Relaxed crystal structures

Mg2Ti3O8 (P4332), relaxed in r2SCAN:
{"group": "P4_332", "cell": {"a": 8.422}, "sites": [["Mg", "8c", -0.0047, -0.0047, -0.0047], ["Ti", "12d", 0.125, 0.3667, 0.8833], ["O", "8c", 0.3897, 0.3897, 0.3897], ["O", "24e", 0.1019, 0.1435, 0.3916]]}

Ba2TiO4 (P21/c), relaxed in PBEsol:
{"group": "P2_1/n", "cell": {"a": 6.104, "b": 7.613, "c": 10.459, "beta": 93.96}, "sites": [["Ba", "4e", 0.2689, 0.3411, 0.5732], ["Ba", "4e", 0.2775, 0.9982, 0.3008], ["Ti", "4e", 0.2387, 0.7804, 0.5832], ["O", "4e", 0.2885, 0.0104, 0.564], ["O", "4e", 0.022, 0.743, 0.6912], ["O", "4e", 0.4968, 0.6747, 0.637], ["O", "4e", 0.164, 0.6804, 0.4277]]}

Ba3TiO5 (I4/mcm), relaxed in PBEsol:
{"group": "I4/mcm", "cell": {"a": 7.22, "c": 11.818}, "sites": [["Ba", "4a", 0, 0, 0.25], ["Ba", "8h", 0.6789, 0.1789, 0], ["Ti", "4b", 0, 0.5, 0.25], ["O", "4c", 0, 0, 0], ["O", "16l", 0.1407, 0.6407, 0.1569]]}

HfTiO4 (P2/c), relaxed in r2SCAN:
{"group": "P2/c", "cell": {"a": 4.884, "b": 5.162, "c": 5.021, "beta": 97}, "sites": [["Hf", "2f", 0.5, 0.7369, 0.25], ["Ti", "2e", 0, 0.1971, 0.25], ["O", "4g", 0.2456, -0.0645, 0.5057], ["O", "4g", 0.2623, 0.4236, 0.4098]]}
